Relaxed surfaces of CaSmPt2 (Amm2)

Miller indices refer to the conventional cell with roughly a = 4.4 Å, b = 3.9 Å, c = 10.8 Å. A slab's termination, or an adsorbate's site, needn't be the most stable one. Unless it was free, the lattice is the bulk crystal's, which may come from another functional.

A (001) slab (2 Ca, 4 Pt and 2 Sm atoms), relaxed in RPBE with the first 4 atoms held:
8
Lattice="3.9665 0 0 0 4.4764 0 0 0 23.9512" pbc="T T F"
Sm 0 2.238 6.614
Pt 1.983 0 7.033
Pt 1.983 2.238 8.876
Ca 0 0 9.531
Sm 1.983 2.238 11.948
Pt 0 0 12.552
Pt 0 2.238 14.269
Ca 1.983 0 14.969

A (001) slab with H added as an adsorbate (4 Ca, 1 H, 8 Pt and 4 Sm atoms), relaxed in RPBE with the first 8 atoms held:
17
Lattice="3.9665 4.4764 0 -3.9665 4.4764 0 0 0 23.9512" pbc="T T F"
Sm 0 2.238 6.614
Sm 0 6.715 6.614
Pt -1.983 4.476 7.033
Pt 1.983 4.476 7.033
Pt -1.983 2.238 8.876
Pt 1.983 2.238 8.876
Ca 0 0 9.531
Ca 0 4.476 9.531
Sm -1.956 2.243 11.931
Sm 1.956 2.243 11.931
Pt 0 0.037 12.53
Pt 0 4.371 12.613
Pt 0 6.707 14.161
Pt 0 2.31 14.457
Ca -2.022 4.493 14.984
Ca 2.022 4.493 14.984
H 0 1.436 15.884

A (001) slab with H added as an adsorbate (4 Ca, 1 H, 8 Pt and 4 Sm atoms), relaxed in RPBE with the first 8 atoms held:
17
Lattice="3.9665 4.4764 0 -3.9665 4.4764 0 0 0 23.9512" pbc="T T F"
Ca -1.983 4.476 6.504
Ca 1.983 4.476 6.504
Pt 0 2.238 7.203
Pt 0 6.715 7.203
Pt 0 0 8.914
Pt 0 4.476 8.914
Sm -1.983 2.238 9.531
Sm 1.983 2.238 9.531
Ca 0.025 4.476 11.928
Ca 3.941 4.476 11.929
Pt -1.983 2.32 12.638
Pt -1.983 6.629 12.642
Pt 1.982 4.476 14.367
Pt -1.985 4.479 14.602
Sm -0.002 2.239 14.857
Sm 0 6.714 14.857
H -2.002 4.441 16.224

A (001) slab with CO added as an adsorbate (1 C, 4 Ca, 1 O, 8 Pt and 4 Sm atoms), relaxed in RPBE with the first 8 atoms held:
18
Lattice="3.9665 4.4764 0 -3.9665 4.4764 0 0 0 23.9512" pbc="T T F"
Sm 0 2.238 6.614
Sm 0 6.715 6.614
Pt -1.983 4.476 7.033
Pt 1.983 4.476 7.033
Pt -1.983 2.238 8.876
Pt 1.983 2.238 8.876
Ca 0 0 9.531
Ca 0 4.476 9.531
Sm -1.964 2.239 11.932
Sm 1.962 2.239 11.93
Pt -0.001 0.144 12.629
Pt -0.001 4.337 12.626
Pt -0.001 6.716 14.144
Pt -0.004 2.24 14.631
Ca -1.985 4.481 14.977
Ca 1.981 4.477 14.977
C 0 2.243 16.51
O -0.017 2.244 17.695

A (001) slab with CO added as an adsorbate (1 C, 4 Ca, 1 O, 8 Pt and 4 Sm atoms), relaxed in RPBE with the first 8 atoms held:
18
Lattice="3.9665 4.4764 0 -3.9665 4.4764 0 0 0 23.9512" pbc="T T F"
Sm 0 2.238 6.614
Sm 0 6.715 6.614
Pt -1.983 4.476 7.033
Pt 1.983 4.476 7.033
Pt -1.983 2.238 8.876
Pt 1.983 2.238 8.876
Ca 0 0 9.531
Ca 0 4.476 9.531
Sm 1.952 2.232 11.917
Sm -1.982 2.247 11.963
Pt -0.014 0.095 12.607
Pt -0.017 4.4 12.587
Pt -0.05 6.716 14.163
Pt -0.11 2.219 14.466
Ca 1.927 4.433 14.994
Ca -2.052 4.527 15.102
C -0.124 2.812 16.301
O -0.877 3.368 17.08

A (001) slab with CO added as an adsorbate (1 C, 4 Ca, 1 O, 8 Pt and 4 Sm atoms), relaxed in RPBE with the first 8 atoms held:
18
Lattice="3.9665 4.4764 0 -3.9665 4.4764 0 0 0 23.9512" pbc="T T F"
Sm 0 2.238 6.614
Sm 0 6.715 6.614
Pt -1.983 4.476 7.033
Pt 1.983 4.476 7.033
Pt -1.983 2.238 8.876
Pt 1.983 2.238 8.876
Ca 0 0 9.531
Ca 0 4.476 9.531
Sm -1.983 2.25 11.882
Sm -1.983 6.712 11.928
Pt 0.035 4.478 12.598
Pt 3.931 4.478 12.598
Pt -0.414 2.22 14.411
Pt 0.414 6.696 14.411
Ca -1.983 4.763 14.933
Ca 1.983 4.049 15.078
C 1.983 6.554 15.741
O 1.983 5.888 16.79

A (001) slab (4 Ca, 8 Pt and 4 Sm atoms), relaxed in RPBE with the first 8 atoms held:
16
Lattice="3.9665 4.4764 0 -3.9665 4.4764 0 0 0 23.9512" pbc="T T F"
Sm 0 2.238 6.614
Sm 0 6.715 6.614
Pt -1.983 4.476 7.033
Pt 1.983 4.476 7.033
Pt -1.983 2.238 8.876
Pt 1.983 2.238 8.876
Ca 0 0 9.531
Ca 0 4.476 9.531
Sm -1.983 2.238 11.941
Sm 1.983 2.238 11.941
Pt 0 0 12.545
Pt 0 4.476 12.545
Pt 0 2.238 14.259
Pt 0 6.714 14.258
Ca -1.984 4.476 14.96
Ca 1.983 4.476 14.96
